Relaxed point defects in LuNbO4 (C2/c)

Each is one defect in a periodic cell, named by the atoms that it adds and removes. Nearby atoms may have rearranged, and its site needn't be the most stable one. Unless it was free, the lattice is the bulk crystal's, which may come from another functional.

One interstitial F atom (FLu10Nb10O40, charge +3), loosely relaxed in r2SCAN:
61
Lattice="7.1217 5.4164 3.7574 7.1217 -5.4164 3.7574 3.291 5.4164 -7.4856" pbc="T T T"
O 4.154 5.235 -6.373
O 5.677 3.111 -4.934
O 6.157 5.706 -4.763
Nb 4.227 4.26 -4.654
Lu 7.741 3.969 -4.579
O 2.734 3.156 -4.329
O 7.487 2.335 -3.012
O 10.967 7.828 -3.036
O 11.354 5.203 -2.899
Nb 5.976 1.231 -2.751
Lu 9.392 1.24 -2.839
Nb 9.523 6.645 -2.794
O 12.356 2.733 -2.629
O 7.643 5.113 -2.643
O 4.512 2.366 -2.463
O 8.043 7.76 -2.503
O 11.101 2.594 -2.319
O 6.16 0.305 -1.057
F 9.202 3.13 -1.104
O 9.636 5.781 -1.04
Lu 7.82 -1.397 -0.919
Lu 4.261 4.019 -0.914
Nb 14.858 4.199 -0.926
Nb 7.638 4.386 -0.877
O 2.446 0.242 -0.849
O 9.427 0.397 -0.777
Lu 11.323 4.256 -0.822
O 5.977 5.723 -0.772
O 12.948 5.802 -0.734
O 6.344 3.098 -0.608
O 13.337 3.093 -0.611
O 4.175 2.201 0.569
O 11.083 2.43 0.649
O 4.485 -0.44 0.805
O 11.495 -0.276 0.828
O 14.985 5.044 0.822
O 7.967 5.133 0.844
Nb 2.93 0.839 0.885
Lu 6.209 1.392 0.942
Lu 13.136 1.401 0.936
Nb 9.663 1.216 0.959
Lu 9.601 6.862 0.961
O 7.746 -0.326 1.08
O 11.253 5.151 1.121
O 8.196 2.343 1.273
O 12.924 3.026 2.537
O 5.891 3.055 2.509
O 9.323 -2.337 2.616
O 9.765 0.309 2.692
Nb 11.46 4.14 2.742
Nb 7.898 -1.049 2.841
Lu 7.937 4.001 2.842
O 6.072 0.312 2.959
O 9.997 3.052 3.158
O 6.54 -2.347 3.252
O 14.684 2.348 4.433
Nb 13.252 1.195 4.748
Lu 9.727 1.417 4.736
O 11.338 -0.363 4.851
O 11.795 2.297 5.112
O 13.405 0.274 6.455

One interstitial F atom (FLu10Nb10O40, atomic moments summing to 0.9 μB), loosely relaxed in r2SCAN:
61
Lattice="7.1217 5.4164 3.7574 7.1217 -5.4164 3.7574 3.291 5.4164 -7.4856" pbc="T T T"
O 4.024 5.084 -6.382
O 5.714 3.082 -5.009
O 6.109 5.751 -4.782
Nb 4.257 4.206 -4.681
Lu 7.743 4.048 -4.646
O 2.777 3.104 -4.366
O 7.503 2.313 -3.123
O 11.032 7.716 -3.117
O 11.324 5.043 -2.962
Nb 6.037 1.199 -2.838
Lu 9.56 1.405 -2.76
Nb 9.555 6.586 -2.808
O 7.711 5.066 -2.647
O 11.614 2.327 -2.479
O 4.599 2.354 -2.499
O 8.093 7.725 -2.466
O 9.346 3.12 -1.305
O 6.233 0.378 -1.101
O 9.761 5.765 -1.054
Lu 11.375 4.053 -0.953
Lu 7.874 -1.379 -0.944
Lu 4.365 4.057 -0.924
Nb 7.89 4.238 -0.875
Nb 14.876 4.226 -0.926
O 2.491 0.374 -0.75
O 13.005 5.747 -0.828
O 9.458 0.368 -0.698
O 6.303 5.719 -0.713
O 6.4 3.118 -0.592
O 13.434 3.089 -0.606
O 11.141 2.382 0.495
O 4.131 2.368 0.646
O 11.534 -0.363 0.821
O 4.536 -0.288 0.809
O 15.083 5.081 0.799
Lu 6.177 1.404 0.933
O 8.197 5.037 0.87
O 7.593 -0.421 1.045
Nb 2.683 1.22 0.976
Nb 9.755 1.221 1.005
Lu 13.142 1.397 1.044
Lu 9.686 6.814 0.97
O 11.307 5.117 1.088
O 8.243 2.302 1.241
O 9.458 -2.327 2.501
O 5.946 3.12 2.493
O 12.967 3.179 2.504
F 11.395 1.215 2.621
Nb 7.925 -1.253 2.737
O 9.46 0.235 2.716
Nb 11.485 4.287 2.836
O 6.037 0.351 2.942
Lu 7.975 4.035 2.85
O 9.995 3.18 3.143
O 6.45 -2.355 3.171
O 14.769 2.344 4.454
Lu 9.828 1.412 4.627
Nb 13.293 1.228 4.745
O 11.44 -0.3 4.814
O 11.832 2.371 5.036
O 13.505 0.35 6.434

One interstitial F atom (FLu10Nb10O40, charge +2, atomic moments summing to 0.9 μB), loosely relaxed in r2SCAN:
61
Lattice="7.1217 5.4164 3.7574 7.1217 -5.4164 3.7574 3.291 5.4164 -7.4856" pbc="T T T"
O 4.047 5.035 -6.444
O 5.693 3.061 -5.035
O 6.122 5.725 -4.872
Lu 7.641 4.067 -4.726
Nb 4.218 4.19 -4.712
O 2.755 3.068 -4.413
O 7.55 2.279 -3.207
O 11.015 7.709 -3.171
O 11.491 5.096 -2.95
Nb 6.077 1.172 -2.878
Nb 9.56 6.567 -2.865
Lu 9.541 1.271 -2.743
O 7.679 5.057 -2.714
O 4.608 2.309 -2.577
O 11.571 2.288 -2.568
O 8.102 7.728 -2.629
O 9.327 3.049 -1.271
Lu 7.855 -1.405 -1.054
O 6.247 0.315 -1.149
O 9.735 5.714 -1.131
Lu 4.422 3.973 -1.02
Lu 11.373 4.005 -0.987
Nb 7.878 4.215 -0.97
Nb 14.872 4.151 -0.949
O 5.958 5.703 -0.864
O 2.457 0.318 -0.847
O 9.483 0.299 -0.817
O 13.04 5.697 -0.837
O 13.395 3.037 -0.714
O 6.426 3.059 -0.685
O 4.11 2.31 0.547
O 11.158 2.323 0.581
O 4.537 -0.35 0.74
O 11.524 -0.334 0.762
O 15.065 5.023 0.762
O 8.002 5.081 0.769
Nb 2.657 1.172 0.874
Nb 9.693 1.219 0.862
Lu 6.162 1.369 0.867
Lu 13.182 1.372 0.906
Lu 9.738 6.739 0.877
O 7.807 -0.329 0.973
O 11.288 5.069 1.027
O 8.217 2.302 1.215
O 6.964 -2.648 2.13
O 9.464 -2.327 2.395
O 5.931 3.059 2.413
O 12.947 3.077 2.468
O 9.802 0.308 2.633
Nb 8.185 -1.002 2.719
Lu 7.981 3.988 2.778
Nb 11.484 4.21 2.762
O 6.148 0.241 2.892
O 10.034 3.062 3.086
O 6.524 -2.28 3.368
F 14.815 2.083 3.907
Nb 13.148 1.018 4.683
Lu 9.749 1.4 4.676
O 11.504 -0.329 4.778
O 11.825 2.294 4.999
O 13.452 0.287 6.424

One interstitial F atom (FLu24Nb24O96, charge -1), relaxed in r2SCAN:
145
Lattice="0.3237 -5.4164 11.2372 -7.0138 10.8328 -0.0117 -7.0138 -10.8328 -0.0117" pbc="T T T"
O -6.403 -3.087 0.61
O -9.89 2.335 0.606
O -2.88 2.319 0.624
O -6.405 7.753 0.609
O -9.458 -0.349 0.698
O -5.974 -5.74 0.773
O -2.466 -0.334 0.805
O -5.973 5.088 0.783
Lu -7.86 -9.447 0.91
Nb -7.857 -4.23 0.934
Lu -11.372 -4.039 0.947
Lu -4.352 -4.005 0.911
Nb -11.362 1.218 0.922
Nb -4.345 1.194 0.934
Lu -7.845 1.401 0.926
Nb -7.859 6.624 0.909
O -13.232 -0.329 1.025
O -9.758 5.088 1.045
O -9.758 -5.77 1.089
O -6.223 -0.333 1.092
O -5.821 -8.503 1.238
O -2.314 -3.088 1.245
O -9.319 -3.139 1.32
O -5.814 2.324 1.254
O -8.099 -7.733 2.495
O -11.605 -2.321 2.5
O -4.577 -2.313 2.477
O -8.093 3.111 2.478
O -11.152 0.342 2.632
O -7.675 5.761 2.639
O -7.67 -5.09 2.666
O -4.15 0.349 2.668
Lu -6.054 -6.796 2.792
Nb -9.552 -6.599 2.83
Lu -9.558 -1.385 2.77
Lu -2.539 -1.376 2.803
Nb -13.065 -1.177 2.762
Nb -6.043 -1.193 2.81
Lu -6.058 4.031 2.792
Nb -9.573 4.228 2.766
O -7.934 -10.485 2.933
O -4.433 -5.068 2.913
O -7.963 0.343 2.936
O -11.459 -5.076 2.976
O -4.02 -7.742 3.094
O -7.519 -2.303 3.118
O -0.5 -2.303 3.119
O -4.014 3.11 3.131
O -6.293 -8.509 4.344
O -2.777 -3.096 4.337
O -6.297 2.318 4.336
O -9.79 -3.091 4.362
O -5.852 -11.171 4.511
O -2.386 -5.758 4.503
O -5.86 -0.32 4.525
O -9.377 -5.748 4.574
Lu -7.767 6.816 4.647
Nb -7.765 -9.625 4.668
Nb -11.248 -4.217 4.69
Nb -4.248 -4.224 4.651
Lu -7.736 -4.023 4.675
Nb -7.766 1.199 4.665
Lu -11.276 1.401 4.665
Lu -4.245 1.402 4.676
O -6.097 -5.742 4.777
O -9.656 -0.342 4.809
O -2.613 -0.318 4.819
O -6.179 5.07 4.822
O -9.221 -8.491 4.999
O -12.729 -3.115 4.994
O -5.7 -3.073 4.954
O -9.239 2.319 4.97
O -4.512 -7.718 6.223
O -7.976 -2.295 6.207
O -0.956 -2.298 6.218
O -4.503 3.084 6.211
O -7.545 -10.468 6.398
O -11.101 -5.09 6.435
O -4.062 -5.06 6.385
O -7.567 0.344 6.389
Lu -5.94 -12.216 6.539
Lu -2.475 -6.789 6.532
Nb -5.971 -6.556 6.547
Lu -5.93 -1.393 6.535
Nb -9.449 -1.19 6.535
Nb -2.426 -1.183 6.549
Nb -5.975 4.216 6.527
Lu -9.495 -6.787 6.633
O -7.972 5.816 6.626
O -7.689 -5.012 6.658
O -11.357 0.347 6.675
O -4.323 0.326 6.688
O -10.916 -2.326 6.845
O -3.878 -2.322 6.831
O -7.443 3.093 6.815
O -7.423 -7.694 6.878
O -9.652 -8.591 8.078
O -13.192 -3.077 8.092
O -6.111 -3.062 8.059
O -9.706 2.34 8.079
O -6.074 5.153 8.216
O -5.703 -5.761 8.283
O -2.232 -0.36 8.282
O -9.281 -0.309 8.254
Nb -4.151 -9.623 8.412
Lu -7.636 -9.433 8.423
Nb -0.643 -4.222 8.38
Lu -11.127 -4.033 8.409
Lu -4.125 -4.015 8.417
Nb -4.15 1.172 8.417
Lu -7.675 1.396 8.4
O -9.146 -5.584 8.541
Nb -7.603 -4.172 8.457
O -6.033 -11.161 8.558
O -2.532 -5.756 8.552
O -6.031 -0.353 8.552
F -11.061 -6.672 8.653
O -9.089 -3.022 8.71
O -5.653 2.248 8.734
O -5.617 -8.508 8.761
O -2.111 -3.084 8.761
O -7.923 -7.686 9.988
O -11.378 -2.305 9.956
O -4.373 -2.325 10.002
O -7.872 3.121 9.95
O -3.952 -10.478 10.139
O -3.947 0.331 10.148
Nb -9.439 -6.605 10.214
O -7.248 -4.952 10.179
O -0.5 -5.04 10.161
Lu -5.785 4.03 10.202
Nb -5.835 -12.017 10.282
Lu -5.841 -6.78 10.3
Nb -2.314 -6.577 10.29
Lu -9.342 -1.367 10.268
Lu -2.329 -1.398 10.303
Nb -5.829 -1.184 10.285
O -7.742 -10.479 10.434
O -4.197 -5.071 10.445
O -11.217 -5.021 10.414
O -7.737 0.361 10.415
O -7.299 -13.13 10.625
O -3.787 -7.712 10.608
O -7.308 -2.282 10.613
O -10.812 -7.775 10.77

One interstitial F atom (FLu24Nb24O96, charge +1), relaxed in r2SCAN:
145
Lattice="0.3237 -5.4164 11.2372 -7.0138 10.8328 -0.0117 -7.0138 -10.8328 -0.0117" pbc="T T T"
F -6.279 -3.323 0.12
O -9.904 2.32 0.596
O -2.891 2.358 0.62
O -6.404 7.732 0.595
O -6.018 -5.719 0.819
O -9.484 -0.337 0.776
O -2.502 -0.299 0.796
O -5.978 5.065 0.775
Lu -7.865 -9.431 0.92
Lu -4.284 -4.058 0.923
Lu -11.417 -4.037 0.919
Nb -11.381 1.208 0.906
Nb -4.35 1.213 0.877
Lu -7.866 1.39 0.906
Nb -7.851 6.585 0.913
Nb -7.988 -4.306 0.984
O -6.195 -0.315 0.989
O -9.645 -5.722 1.069
O -13.278 -0.33 1.053
O -9.746 5.077 1.061
O -5.83 -8.499 1.245
O -2.286 -3.095 1.231
O -5.82 2.323 1.221
O -9.397 -3.125 1.27
O -7.058 -2.667 2.073
O -4.531 -2.298 2.424
O -8.103 -7.751 2.502
O -11.641 -2.326 2.478
O -8.093 3.082 2.465
O -11.201 0.343 2.639
O -7.662 5.743 2.647
O -7.734 -5.116 2.711
Nb -5.915 -1.081 2.737
O -4.265 0.316 2.65
Lu -6.054 -6.816 2.812
Nb -9.568 -6.63 2.834
Lu -9.654 -1.358 2.788
Lu -2.51 -1.39 2.795
Nb -13.091 -1.173 2.787
Lu -6.058 4.011 2.797
Nb -9.556 4.209 2.792
O -7.942 -10.492 2.939
O -11.42 -5.119 2.919
O -4.444 -5.085 2.943
O -7.891 0.303 2.905
O -4.015 -7.742 3.113
O -0.508 -2.323 3.126
O -4.016 3.063 3.113
O -7.616 -2.267 3.359
O -2.785 -3.103 4.338
O -6.294 2.308 4.347
O -6.29 -8.517 4.367
O -9.821 -3.129 4.358
O -5.873 -11.171 4.532
O -2.344 -5.77 4.522
O -5.851 -0.348 4.545
O -9.388 -5.802 4.561
Nb -7.747 1.164 4.648
Nb -7.761 -9.64 4.676
Nb -11.284 -4.249 4.667
Nb -4.246 -4.229 4.672
Lu -11.263 1.388 4.661
Lu -4.258 1.388 4.699
Lu -7.759 6.8 4.662
O -6.156 -5.776 4.831
Lu -7.78 -4.098 4.765
O -9.645 -0.347 4.791
O -2.641 -0.332 4.804
O -6.128 5.068 4.807
O -9.232 -8.52 4.989
O -12.736 -3.11 4.985
O -5.725 -3.124 4.974
O -9.207 2.301 4.958
O -4.461 -7.739 6.198
O -7.998 -2.339 6.229
O -0.984 -2.316 6.223
O -4.489 3.086 6.245
O -7.571 -10.494 6.402
O -11.082 -5.082 6.404
O -4.04 -5.089 6.389
O -7.573 0.324 6.386
Lu -5.955 -12.224 6.549
Lu -2.428 -6.817 6.537
Nb -5.939 -6.644 6.541
Lu -5.951 -1.397 6.531
Nb -9.461 -1.194 6.534
Nb -2.442 -1.183 6.54
Nb -5.951 4.227 6.547
Lu -9.471 -6.826 6.573
O -7.859 -5.102 6.725
O -11.34 0.33 6.671
O -4.322 0.338 6.701
O -7.829 5.751 6.673
O -3.907 -2.32 6.837
O -7.424 -7.745 6.857
O -10.927 -2.313 6.859
O -7.407 3.09 6.856
O -9.684 -8.51 8.132
O -13.202 -3.095 8.084
O -6.177 -3.093 8.092
O -9.682 2.308 8.079
O -5.739 -5.74 8.244
O -9.262 -0.344 8.26
O -2.25 -0.337 8.273
O -5.771 5.078 8.278
Nb -4.134 -9.647 8.408
Lu -7.64 -9.438 8.426
Nb -7.653 -4.202 8.423
Nb -0.633 -4.23 8.416
Lu -11.168 -4.021 8.412
Lu -4.126 -4.013 8.381
Nb -4.138 1.184 8.431
Lu -7.642 1.385 8.404
O -2.515 -5.759 8.549
O -6.031 -11.155 8.576
O -9.556 -5.754 8.573
O -6.024 -0.344 8.553
O -5.584 -8.478 8.656
O -9.131 -3.093 8.73
O -2.093 -3.092 8.729
O -5.601 2.311 8.745
O -7.861 -7.724 10.01
O -11.403 -2.306 9.983
O -4.365 -2.322 9.972
O -7.88 3.104 9.958
O -3.941 -10.49 10.149
O -7.449 -5.073 10.13
Lu -5.815 -6.761 10.19
O -0.46 -5.072 10.157
O -3.942 0.327 10.162
Nb -5.843 -11.997 10.312
Nb -9.35 -6.614 10.286
Nb -2.316 -6.588 10.287
Lu -9.346 -1.393 10.272
Lu -2.325 -1.388 10.271
Nb -5.838 -1.202 10.276
Lu -5.842 4.029 10.289
O -7.754 -10.477 10.433
O -11.254 -5.068 10.429
O -4.204 -5.036 10.392
O -7.727 0.327 10.419
O -7.301 -13.136 10.61
O -10.816 -7.734 10.616
O -3.786 -7.702 10.609
O -7.307 -2.33 10.58

One interstitial Na atom (Lu10NaNb10O40, atomic moments summing to 0.9 μB), relaxed in r2SCAN:
61
Lattice="7.1217 5.4164 3.7574 7.1217 -5.4164 3.7574 3.291 5.4164 -7.4856" pbc="T T T"
O 4.088 5.07 -6.378
O 5.71 3.061 -4.93
O 6.124 5.714 -4.807
Lu 7.765 3.994 -4.69
Nb 4.245 4.222 -4.648
O 2.784 3.087 -4.363
O 7.536 2.304 -3.123
O 11 7.733 -3.078
O 11.43 5.065 -2.918
Nb 6.053 1.191 -2.822
Lu 9.561 1.382 -2.798
Nb 9.561 6.568 -2.795
O 7.693 5.066 -2.673
O 4.599 2.339 -2.475
O 11.586 2.304 -2.469
O 8.122 7.733 -2.513
O 9.305 3.066 -1.202
O 6.262 0.385 -1.078
O 9.716 5.727 -1.063
Lu 7.821 -1.414 -0.964
Lu 4.355 3.992 -0.932
Lu 11.358 3.994 -0.9
Nb 7.861 4.246 -0.914
Nb 14.879 4.221 -0.945
O 9.456 0.295 -0.838
O 2.451 0.384 -0.785
O 13.001 5.713 -0.785
O 6.046 5.783 -0.77
O 13.414 3.061 -0.664
O 6.397 3.125 -0.605
O 4.11 2.338 0.612
O 11.106 2.251 0.641
O 11.546 -0.329 0.836
O 8.052 5.086 0.834
O 15.037 5.07 0.785
O 4.556 -0.271 0.884
Nb 9.569 1.161 0.868
Lu 13.272 1.404 0.858
Lu 9.698 6.819 0.944
Nb 2.656 1.191 0.959
Lu 6.135 1.403 0.951
O 11.277 5.146 1.012
O 7.78 -0.329 1.058
O 8.174 2.333 1.266
O 12.966 3.175 2.378
O 9.436 -2.292 2.498
O 5.928 3.087 2.499
O 9.785 0.366 2.664
Nb 7.972 -1.17 2.807
Na 11.477 1.697 2.823
Nb 11.478 4.429 2.827
Lu 8.012 4.002 2.857
O 6.118 0.312 2.957
O 6.528 -2.348 3.094
O 9.989 3.174 3.272
O 14.779 2.334 4.388
O 11.407 -0.331 4.814
Nb 13.385 1.162 4.782
Lu 9.681 1.403 4.793
O 11.848 2.25 5.01
O 13.5 0.296 6.487

One interstitial Na atom (Lu24NaNb24O96, charge +1), relaxed in r2SCAN:
145
Lattice="0.3237 -5.4164 11.2372 -7.0138 10.8328 -0.0117 -7.0138 -10.8328 -0.0117" pbc="T T T"
O -6.397 -3.096 0.606
O -9.907 2.326 0.609
O -2.892 2.321 0.635
O -6.398 7.734 0.631
O -5.978 -5.748 0.78
O -9.442 -0.304 0.846
O -2.473 -0.344 0.786
O -5.973 5.079 0.787
Lu -7.87 -9.432 0.937
Nb -7.866 -4.22 0.909
Lu -11.363 -4.01 0.911
Lu -4.363 -4.031 0.928
Nb -11.376 1.206 0.921
Nb -4.36 1.185 0.923
Lu -7.856 1.405 0.947
Nb -7.877 6.596 0.914
O -9.747 -5.743 1.057
O -13.279 -0.324 1.092
O -6.238 -0.326 1.069
O -9.753 5.081 1.058
O -5.827 -8.501 1.237
O -9.327 -3.064 1.202
O -2.317 -3.098 1.242
O -5.814 2.334 1.229
O -8.094 -7.726 2.473
O -11.598 -2.308 2.475
O -4.59 -2.307 2.473
O -8.091 3.106 2.484
O -7.673 -5.064 2.637
O -11.196 0.343 2.649
O -7.69 5.759 2.638
O -4.165 0.359 2.659
Lu -6.056 -6.803 2.794
Nb -9.564 -6.602 2.769
Lu -9.561 -1.38 2.823
Lu -2.556 -1.387 2.798
Nb -13.067 -1.194 2.816
Nb -6.056 -1.182 2.798
Lu -6.052 4.036 2.777
Nb -9.566 4.227 2.79
O -7.949 -10.491 2.947
O -11.439 -5.057 2.927
O -4.44 -5.073 2.946
O -7.928 0.354 2.961
O -4.017 -7.733 3.119
O -7.525 -2.309 3.106
O -0.516 -2.31 3.132
O -4.021 3.118 3.127
O -6.295 -8.522 4.352
O -9.793 -3.083 4.357
O -2.792 -3.085 4.372
O -6.29 2.358 4.396
O -5.872 -11.168 4.548
O -9.354 -5.733 4.493
O -2.367 -5.75 4.53
O -5.867 -0.327 4.522
Lu -7.765 6.821 4.649
Nb -7.752 -9.655 4.673
Nb -11.259 -4.208 4.663
Nb -4.245 -4.234 4.676
Lu -7.749 -4.013 4.652
Nb -7.746 1.198 4.687
Lu -11.262 1.387 4.666
Lu -4.256 1.404 4.678
O -6.141 -5.765 4.813
O -9.644 -0.327 4.819
O -2.631 -0.341 4.809
O -6.168 5.119 4.751
O -9.224 -8.511 4.963
O -12.726 -3.08 4.964
O -5.714 -3.103 4.973
O -9.223 2.318 4.981
O -4.482 -7.756 6.236
O -7.995 -2.325 6.219
O -0.969 -2.342 6.235
O -4.498 3.175 6.249
O -7.59 -10.518 6.403
Lu -9.353 -6.794 6.409
O -11.07 -5.067 6.394
O -4.076 -5.106 6.404
O -7.553 0.326 6.408
Lu -2.458 -6.824 6.547
Nb -5.933 -6.612 6.542
Lu -5.955 -1.424 6.526
Nb -9.452 -1.19 6.542
Nb -2.451 -1.234 6.512
Nb -6.045 4.249 6.452
Lu -5.952 -12.227 6.556
O -4.355 0.267 6.64
O -7.831 -5.082 6.669
O -11.347 0.331 6.688
O -7.833 5.734 6.658
O -7.403 -7.753 6.847
O -3.91 -2.366 6.853
O -10.925 -2.313 6.861
O -7.432 3.066 6.851
O -9.733 -8.631 8.04
O -13.202 -3.119 8.087
O -6.19 -3.128 8.099
O -9.68 2.306 8.098
O -5.827 5.041 8.25
O -5.773 -5.769 8.281
O -2.302 -0.404 8.27
O -9.249 -0.35 8.27
Nb -4.143 -9.64 8.422
Lu -7.663 -9.464 8.405
Na -11.151 -7.063 8.409
Nb -7.651 -4.255 8.419
Nb -0.632 -4.259 8.422
Lu -11.153 -3.978 8.411
Lu -4.142 -4.047 8.418
Nb -4.141 0.987 8.419
Lu -7.634 1.367 8.424
O -6.05 -11.182 8.563
O -9.469 -5.788 8.58
O -2.511 -5.773 8.558
O -5.979 -0.403 8.568
O -5.618 -8.525 8.728
O -9.108 -3.113 8.729
O -2.092 -3.133 8.744
O -5.561 2.203 8.787
O -7.865 -7.764 9.978
O -4.37 -2.368 9.989
O -11.388 -2.312 9.957
O -7.894 3.077 9.981
O -3.953 -10.501 10.145
O -7.465 -5.095 10.171
O -0.45 -5.086 10.172
O -3.926 0.266 10.196
Nb -5.845 -12.022 10.294
Lu -5.826 -6.82 10.291
Nb -2.351 -6.615 10.297
Lu -9.346 -1.394 10.284
Lu -2.325 -1.425 10.306
Nb -5.83 -1.236 10.322
O -7.739 -10.505 10.423
Nb -9.249 -6.581 10.379
O -11.24 -5.068 10.427
O -4.205 -5.104 10.433
O -7.712 0.313 10.424
Lu -5.942 4.034 10.423
O -7.301 -13.161 10.609
O -3.804 -7.755 10.6
O -10.796 -7.657 10.586
O -7.312 -2.339 10.609

One interstitial Li atom (LiLu10Nb10O40, atomic moments summing to 0.9 μB), loosely relaxed in r2SCAN:
61
Lattice="7.1217 5.4164 3.7574 7.1217 -5.4164 3.7574 3.291 5.4164 -7.4856" pbc="T T T"
O 4.082 5.073 -6.419
O 5.707 3.063 -4.958
O 6.116 5.73 -4.832
Lu 7.734 4.012 -4.702
Nb 4.227 4.205 -4.696
O 2.762 3.068 -4.408
O 7.534 2.321 -3.114
O 11.024 7.745 -3.103
O 11.474 5.074 -2.965
Nb 6.042 1.202 -2.831
Lu 9.561 1.355 -2.812
Nb 9.56 6.616 -2.813
O 7.649 5.074 -2.662
O 4.593 2.349 -2.491
O 11.589 2.321 -2.516
O 8.099 7.747 -2.522
O 9.345 3.056 -1.22
O 6.263 0.386 -1.085
O 9.731 5.726 -1.11
Nb 7.894 4.209 -0.955
Lu 7.8 -1.406 -0.949
Lu 4.358 4.046 -0.95
Lu 11.389 4.011 -0.925
Nb 14.898 4.202 -0.93
O 9.47 0.294 -0.832
O 2.451 0.385 -0.81
O 13.009 5.727 -0.795
O 13.417 3.061 -0.672
O 6.395 3.15 -0.61
O 4.119 2.347 0.593
O 11.148 2.275 0.66
O 11.542 -0.352 0.768
O 8.017 5.102 0.768
O 15.042 5.073 0.792
O 4.561 -0.269 0.877
Nb 2.67 1.202 0.934
Nb 9.629 1.174 0.889
Lu 6.147 1.404 0.945
Lu 13.23 1.399 0.87
Lu 9.688 6.823 0.917
O 11.273 5.15 0.983
O 7.817 -0.315 1.095
O 8.191 2.332 1.246
O 12.923 3.133 2.425
O 9.441 -2.266 2.471
O 5.949 3.064 2.511
O 9.987 0.459 2.678
Nb 7.94 -1.211 2.816
Li 11.481 1.863 2.817
Lu 8.032 4.004 2.808
Nb 11.476 4.439 2.808
O 12.977 0.458 2.945
O 6.103 0.306 2.97
O 6.488 -2.364 3.074
O 10.033 3.131 3.192
O 14.762 2.335 4.376
Nb 13.33 1.173 4.734
O 11.417 -0.355 4.849
Lu 9.723 1.397 4.751
O 11.81 2.271 4.952
O 13.488 0.292 6.451

One interstitial Li atom (LiLu24Nb24O96, charge +1), relaxed in r2SCAN:
145
Lattice="0.3237 -5.4164 11.2372 -7.0138 10.8328 -0.0117 -7.0138 -10.8328 -0.0117" pbc="T T T"
O -6.407 -3.078 0.594
O -2.892 2.328 0.604
O -9.905 2.357 0.609
O -6.397 7.757 0.609
O -6.018 -5.722 0.771
O -9.462 -0.273 0.824
O -2.468 -0.322 0.775
O -5.953 5.093 0.778
Lu -7.865 -9.427 0.911
Lu -4.359 -4.006 0.925
Nb -11.368 1.233 0.947
Nb -4.359 1.205 0.923
Lu -7.861 1.418 0.946
Nb -7.876 6.632 0.922
Nb -7.824 -4.237 0.976
Lu -11.439 -4.033 1.019
O -9.746 -5.768 1.096
O -13.242 -0.312 1.055
O -6.267 -0.324 1.065
O -9.757 5.105 1.063
O -5.829 -8.48 1.235
O -9.344 -3.143 1.182
O -2.325 -3.075 1.238
O -5.822 2.341 1.234
O -8.093 -7.749 2.495
O -11.601 -2.307 2.484
O -4.6 -2.31 2.474
O -8.099 3.113 2.486
O -4.174 0.341 2.646
O -7.664 5.771 2.639
O -7.657 -5.094 2.692
O -11.179 0.357 2.657
Lu -6.054 -6.8 2.808
Nb -9.56 -6.625 2.812
Lu -9.562 -1.383 2.801
Lu -2.557 -1.375 2.794
Nb -13.076 -1.174 2.783
Nb -6.068 -1.185 2.789
Lu -6.059 4.024 2.813
Nb -9.569 4.241 2.789
O -7.944 -10.489 2.921
O -4.448 -5.068 2.942
O -11.468 -5.089 2.961
O -7.946 0.345 2.955
O -4.013 -7.731 3.114
O -7.534 -2.334 3.074
O -0.51 -2.308 3.114
O -4.023 3.091 3.12
O -9.795 -3.096 4.343
O -6.282 -8.504 4.354
O -2.787 -3.085 4.353
O -6.289 2.328 4.365
O -5.86 -11.163 4.518
O -9.375 -5.755 4.535
O -2.358 -5.743 4.525
O -5.875 -0.338 4.516
Nb -7.757 -9.626 4.64
Nb -11.263 -4.215 4.679
Nb -4.252 -4.213 4.673
Lu -7.759 -4.018 4.677
Nb -7.754 1.198 4.68
Lu -11.259 1.402 4.674
Lu -4.251 1.392 4.657
Lu -7.758 6.814 4.666
O -6.131 -5.745 4.824
O -9.649 -0.334 4.818
O -2.63 -0.33 4.806
O -6.146 5.079 4.826
O -9.225 -8.508 4.982
O -12.732 -3.089 4.975
O -5.723 -3.086 4.979
O -9.22 2.327 4.994
O -4.48 -7.725 6.243
O -7.992 -2.315 6.233
O -0.97 -2.324 6.23
O -4.476 3.085 6.262
O -7.551 -10.498 6.361
O -11.077 -5.074 6.393
O -4.058 -5.069 6.402
O -7.558 0.342 6.409
Lu -5.949 -12.221 6.531
Lu -9.456 -6.803 6.54
Lu -2.434 -6.789 6.549
Nb -5.939 -6.588 6.548
Lu -5.948 -1.385 6.534
Nb -9.451 -1.178 6.548
Nb -2.445 -1.204 6.525
Nb -5.943 4.231 6.553
O -7.835 -5.061 6.682
O -4.352 0.325 6.651
O -11.352 0.354 6.694
O -7.837 5.761 6.688
O -7.415 -7.721 6.845
O -10.922 -2.307 6.844
O -3.912 -2.326 6.849
O -7.409 3.105 6.87
O -9.678 -8.557 8.138
O -13.198 -3.074 8.095
O -6.177 -3.065 8.107
O -9.681 2.343 8.104
O -2.255 -0.349 8.243
Lu -7.584 -9.447 8.308
O -5.771 -5.727 8.276
O -9.265 -0.312 8.272
O -5.745 5.092 8.278
Nb -4.13 -9.614 8.422
Nb -7.652 -4.182 8.392
Nb -0.635 -4.212 8.423
Lu -11.161 -3.997 8.395
Lu -4.138 -4.011 8.418
Nb -4.181 1.179 8.368
Lu -7.646 1.409 8.421
O -9.554 -5.685 8.513
O -6.054 -11.153 8.562
O -2.526 -5.739 8.571
O -5.986 -0.308 8.575
O -5.611 -8.491 8.733
O -9.116 -3.057 8.724
O -2.1 -3.088 8.746
O -5.599 2.338 8.748
O -7.966 -7.674 9.947
O -11.386 -2.302 9.967
O -4.367 -2.269 9.969
O -7.87 3.116 9.976
O -3.962 -10.482 10.148
O -7.494 -5.04 10.138
O -0.425 -5.058 10.151
O -3.837 0.462 10.162
Nb -5.829 -12.011 10.277
Li -9.344 -9.021 10.293
Lu -5.866 -6.784 10.284
Nb -2.336 -6.601 10.292
Nb -9.35 -6.419 10.287
Lu -9.349 -1.365 10.286
Lu -2.333 -1.372 10.292
Nb -5.854 -1.184 10.303
Lu -5.819 4.048 10.295
O -7.838 -10.372 10.417
O -4.245 -5.058 10.434
O -11.2 -5.039 10.435
O -7.722 0.349 10.434
O -7.315 -13.099 10.609
O -10.734 -7.674 10.619
O -3.814 -7.716 10.603
O -7.312 -2.306 10.603
